Relaxed structures from a DFT study of gaseous GaHF; name: fluorohydridogallium

They can include metastable forms and fragments. An ion may have rearranged or come apart. Learned potentials proposed many of the starting structures.

The neutral form of GaHF (1 F, 1 Ga and 1 H atoms, doublet), relaxed in ωB97X-D3(BJ):
3
pbc="F F F"
Ga -0.472 -0.221 -0.321
H -0.781 0.651 0.986
F 1.253 -0.43 -0.665

The cation of GaHF (1 F, 1 Ga and 1 H atoms, charge +1, singlet), relaxed in ωB97X-D3(BJ):
3
pbc="F F F"
Ga -0.043 0.017 0.029
H -1.229 0.518 0.814
F 1.272 -0.535 -0.843

The anion of GaHF (1 F, 1 Ga and 1 H atoms, charge -1, singlet), relaxed in ωB97X-D3(BJ):
3
pbc="F F F"
Ga -0.587 -0.311 -0.469
H -0.709 0.637 0.979
F 1.296 -0.326 -0.51
